Relaxed structures: P63/mmc NbSe2(0001) on P6/mmm SrPd5(0001)

7 cells of NbSe2(0001) on 3 of SrPd5(0001), with [1-540] along [1-100]; the film is strained by +1.7% and +1.7% in the plane and −1.1% along its normal. The learned potential PET-MAD placed the film on the substrate, for up to three pairs of terminations. DFT then relaxed up to 6 Å on each side of the interface, with the rest of the substrate held and the rest of the film rigid, and the same atoms of each slab alone.

The interface (14 Nb, 45 Pd, 28 Se and 9 Sr atoms), relaxed in r2SCAN+rVV10:
96
Lattice="0 9.3312 0 -8.081 -4.6656 0 0 0 35.84" pbc="T T F"
Pd -6.736 -2.33 6.622
Pd -2.694 0.004 6.621
Pd -6.731 2.333 6.62
Pd -4.042 2.335 6.622
Pd -1.344 2.333 6.62
Pd -5.388 4.669 6.621
Pd 0 4.669 6.621
Pd -4.037 6.998 6.62
Pd -1.348 7.001 6.622
Sr -8.077 -4.662 8.722
Sr -5.383 0.004 8.722
Sr -2.69 4.67 8.722
Pd -5.384 -3.106 8.816
Pd -8.075 -1.551 8.818
Pd -2.688 -1.551 8.818
Pd -8.078 1.56 8.816
Pd -2.691 1.56 8.816
Pd -5.381 3.114 8.818
Pd -6.734 -2.334 10.981
Pd -2.694 0 10.979
Pd -6.731 2.329 10.979
Pd -4.04 2.331 10.981
Pd -1.343 2.329 10.979
Pd -5.388 4.666 10.979
Pd 0 4.666 10.979
Pd -4.037 6.994 10.979
Pd -1.346 6.997 10.981
Sr -2.695 4.662 13.023
Sr -5.388 0.002 13.104
Sr -8.079 4.665 13.106
Pd -5.386 -3.096 13.162
Pd -2.691 -1.551 13.167
Pd -2.692 1.531 13.163
Pd -8.069 1.556 13.162
Pd -5.4 3.118 13.16
Pd -0.008 3.105 13.161
Pd -4.067 -2.312 15.346
Pd -8.047 0.017 15.334
Pd -4.048 2.298 15.327
Pd -1.321 2.316 15.339
Pd -5.426 4.653 15.335
Pd -6.735 -2.325 15.364
Pd -2.697 -0.002 15.374
Pd -6.736 2.331 15.365
Pd -1.341 7.032 15.352
Sr -2.698 4.665 16.945
Sr -5.388 0.002 17.29
Sr -0.007 0.008 17.278
Pd -2.685 1.623 17.577
Pd -5.311 3.132 17.573
Pd -0.069 3.178 17.581
Pd -5.35 6.179 17.577
Pd -0.057 6.197 17.598
Pd -2.71 7.691 17.603
Se -3.847 -1.322 19.813
Se -7.398 -0.648 19.803
Se -1.605 1.413 19.803
Se -5.036 2.097 19.813
Se -6.143 5.375 19.796
Se -0.466 7.333 19.791
Se -2.735 4.703 19.924
Nb -0.03 0.044 21.393
Nb -6.955 1.368 21.44
Nb -5.819 -1.95 21.451
Nb -3.516 0.699 21.454
Nb -1.186 3.376 21.516
Nb -4.658 4.047 21.523
Nb -2.357 6.7 21.519
Se -3.905 -1.28 23.087
Se -7.337 -0.605 23.084
Se -1.578 1.343 23.059
Se -5.046 2.031 23.081
Se -6.229 5.399 23.07
Se -0.395 7.397 23.052
Se -2.729 4.707 23.15
Se -7.744 -2.574 26.069
Se -1.972 -0.574 26.069
Se -5.435 0.092 26.069
Se -3.126 2.758 26.069
Se -6.589 3.425 26.069
Se -0.817 5.424 26.069
Se -4.28 6.091 26.069
Nb -5.819 -1.91 27.695
Nb -0.047 0.089 27.695
Nb -3.51 0.756 27.695
Nb -6.973 1.422 27.695
Nb -1.201 3.422 27.695
Nb -4.665 4.088 27.695
Nb -2.356 6.755 27.695
Se -7.746 -2.579 29.341
Se -1.974 -0.579 29.341
Se -5.437 0.088 29.341
Se -3.128 2.753 29.341
Se -6.592 3.42 29.341
Se -0.819 5.42 29.341
Se -4.283 6.086 29.341

The strained slab of P63/mmc NbSe2(0001) alone (14 Nb and 28 Se atoms), relaxed in r2SCAN+rVV10:
42
Lattice="0 9.3312 0 -8.081 -4.6656 0 0 0 23.04" pbc="T T F"
Se -3.911 -1.277 6.734
Se -7.375 -0.611 6.734
Se -1.602 1.389 6.734
Se -5.066 2.056 6.734
Se -2.757 4.722 6.734
Se -6.22 5.388 6.734
Se -0.448 7.388 6.734
Nb -5.825 -1.942 8.39
Nb -0.053 0.058 8.39
Nb -3.516 0.724 8.39
Nb -6.98 1.391 8.39
Nb -1.208 3.39 8.39
Nb -4.671 4.057 8.39
Nb -2.362 6.723 8.39
Se -3.904 -1.274 10.025
Se -7.367 -0.607 10.025
Se -1.595 1.392 10.025
Se -5.058 2.059 10.025
Se -2.749 4.725 10.025
Se -6.213 5.391 10.025
Se -0.441 7.391 10.025
Se -7.755 -2.606 12.983
Se -1.983 -0.606 12.983
Se -5.447 0.06 12.983
Se -3.138 2.726 12.983
Se -6.601 3.393 12.983
Se -0.829 5.392 12.983
Se -4.292 6.059 12.983
Nb -5.831 -1.942 14.61
Nb -0.059 0.058 14.61
Nb -3.522 0.724 14.61
Nb -6.985 1.391 14.61
Nb -1.213 3.39 14.61
Nb -4.676 4.057 14.61
Nb -2.367 6.723 14.61
Se -7.758 -2.61 16.255
Se -1.985 -0.611 16.255
Se -5.449 0.056 16.255
Se -3.14 2.722 16.255
Se -6.603 3.388 16.255
Se -0.831 5.388 16.255
Se -4.294 6.054 16.255

The interface (14 Nb, 45 Pd, 28 Se and 9 Sr atoms), relaxed in r2SCAN+rVV10:
96
Lattice="0 9.3312 0 -8.081 -4.6656 0 0 0 35.84" pbc="T T F"
Pd -5.386 -3.104 6.671
Pd -2.693 -1.55 6.673
Pd -8.08 1.562 6.671
Pd -2.693 1.562 6.671
Pd -5.387 3.116 6.673
Pd 0.001 3.116 6.673
Sr -5.388 0.004 6.974
Sr -0.001 0.004 6.974
Sr -2.695 4.669 6.974
Pd -6.734 -2.332 8.882
Pd -4.039 -2.332 8.882
Pd -2.693 0.002 8.881
Pd -6.733 2.334 8.882
Pd -4.041 2.333 8.882
Pd -1.346 2.334 8.882
Pd -5.387 4.668 8.881
Pd 0 4.668 8.881
Pd -1.347 6.999 8.882
Pd -5.387 -3.109 11.056
Pd -2.694 -1.553 11.057
Sr -5.389 0.001 11.131
Sr -0.002 0.001 11.131
Pd -2.694 1.556 11.056
Pd -5.387 3.112 11.057
Pd 0 3.112 11.057
Sr -2.695 4.667 11.131
Pd 0 6.222 11.056
Pd -6.731 -2.325 13.22
Pd -4.04 -2.327 13.246
Pd -2.699 0.006 13.213
Pd -6.733 2.335 13.209
Pd -1.346 2.333 13.232
Pd -5.386 4.67 13.231
Pd -0.005 4.67 13.241
Pd -1.348 7.004 13.243
Pd -4.04 2.339 13.256
Pd -5.415 -3.108 15.405
Pd -8.069 -1.58 15.402
Pd -2.686 -1.487 15.405
Pd -2.653 1.51 15.411
Pd -8.034 1.588 15.406
Pd -5.463 3.125 15.406
Sr -5.387 0.01 15.511
Sr -2.695 4.676 15.475
Sr -8.078 -4.658 15.612
Pd -4.08 -2.294 17.534
Pd -8.023 0.032 17.53
Pd -4.045 2.297 17.513
Pd -1.307 2.354 17.581
Pd -5.404 4.64 17.585
Pd -1.365 7.058 17.56
Pd -6.716 -2.318 17.702
Pd -2.72 0.035 17.746
Pd -6.741 2.332 17.744
Se -2.684 4.737 19.724
Se -3.768 -1.306 19.763
Se -7.376 -0.652 19.785
Se -1.555 1.385 19.794
Se -5.004 2.156 19.767
Se -6.149 5.426 19.779
Se -0.365 7.369 19.783
Nb -8.066 -4.608 21.378
Nb -5.725 -1.897 21.39
Nb -3.51 0.738 21.387
Nb -6.892 1.36 21.395
Nb -1.214 3.434 21.435
Nb -4.546 4.103 21.424
Nb -2.31 6.674 21.432
Se -3.829 -1.253 23.031
Se -7.31 -0.604 23.024
Se -1.549 1.379 23.002
Se -4.999 2.09 23.022
Se -6.155 5.436 23.005
Se -0.35 7.396 23.008
Se -2.686 4.743 23.107
Se -7.711 -2.604 26.015
Se -1.939 -0.604 26.015
Se -5.402 0.062 26.015
Se -3.093 2.728 26.015
Se -6.557 3.395 26.015
Se -0.785 5.394 26.015
Se -4.248 6.061 26.015
Nb -5.787 -1.94 27.641
Nb -0.014 0.059 27.641
Nb -3.478 0.726 27.641
Nb -6.941 1.393 27.641
Nb -1.169 3.392 27.641
Nb -4.632 4.059 27.641
Nb -2.323 6.725 27.641
Se -7.713 -2.608 29.287
Se -1.941 -0.609 29.287
Se -5.404 0.058 29.287
Se -3.096 2.724 29.287
Se -6.559 3.39 29.287
Se -0.787 5.39 29.287
Se -4.25 6.056 29.287
